Relaxed crystal structures

YMnO3 (P63cm), relaxed in r2SCAN:
{"group": "P6_3cm", "cell": {"a": 6.116, "c": 11.442}, "sites": [["Y", "2a", 0, 0, 0], ["Y", "4b", "1/3", "2/3", 0.045], ["Mn", "6c", 0.3339, 0, 0.276], ["O", "2a", 0, 0, 0.2986], ["O", "4b", "1/3", "2/3", 0.2574], ["O", "6c", 0.3062, 0, 0.1133], ["O", "6c", 0.3599, 0, 0.4385]]}

Tm2V2O7 (Fd-3m), relaxed in r2SCAN:
{"group": "Fd-3m", "origin": 2, "cell": {"a": 9.897}, "sites": [["Tm", "16c", 0, 0, 0], ["V", "16d", 0.5, 0.5, 0.5], ["O", "8a", 0.125, 0.125, 0.125], ["O", "48f", 0.4178, 0.125, 0.125]]}

Tl2Mn2O7 (Fd-3m), relaxed in r2SCAN:
{"group": "Fd-3m", "origin": 2, "cell": {"a": 9.903}, "sites": [["Tl", "16c", 0, 0, 0], ["Mn", "16d", 0.5, 0.5, 0.5], ["O", "8a", 0.125, 0.125, 0.125], ["O", "48f", 0.4258, 0.125, 0.125]]}

Mn2GeO4 (Imma), relaxed in r2SCAN:
{"group": "Imma", "cell": {"a": 6.015, "b": 12.06, "c": 8.743}, "sites": [["Mn", "4a", 0, 0, 0], ["Mn", "4e", 0, 0.25, 0.0303], ["Mn", "8g", 0.25, 0.6293, 0.25], ["Ge", "8h", 0, 0.119, 0.3832], ["O", "4e", 0, 0.25, 0.2786], ["O", "4e", 0, 0.25, 0.7851], ["O", "8h", 0, 0.0075, 0.2533], ["O", "16j", 0.2424, 0.1234, 0.4964]]}

BaRuO3 (P63/mmc), relaxed in r2SCAN:
{"group": "P6_3/mmc", "cell": {"a": 5.748, "c": 9.539}, "sites": [["Ba", "2a", 0, 0, 0], ["Ba", "2c", "1/3", "2/3", 0.25], ["Ru", "4f", "1/3", "2/3", 0.6152], ["O", "6g", 0.5, 0, 0], ["O", "6h", 0.821, 0.642, 0.25]]}

CeTaO4 (P21/c), relaxed in r2SCAN:
{"group": "P2_1/c", "cell": {"a": 7.665, "b": 5.511, "c": 7.767, "beta": 100.48}, "sites": [["Ce", "4e", 0.1526, 0.2272, 0.3967], ["Ta", "4e", 0.3346, 0.7322, 0.1904], ["O", "4e", 0.1172, 0.5173, 0.1692], ["O", "4e", 0.1686, 0.506, 0.6331], ["O", "4e", 0.3325, 0.657, 0.945], ["O", "4e", 0.4444, 0.0854, 0.7942]]}

LiTi2O4 (Fd-3m), relaxed in r2SCAN:
{"group": "Fd-3m", "origin": 2, "cell": {"a": 8.388}, "sites": [["Li", "8a", 0.125, 0.125, 0.125], ["Ti", "16d", 0.5, 0.5, 0.5], ["O", "32e", 0.2625, 0.2625, 0.2625]]}
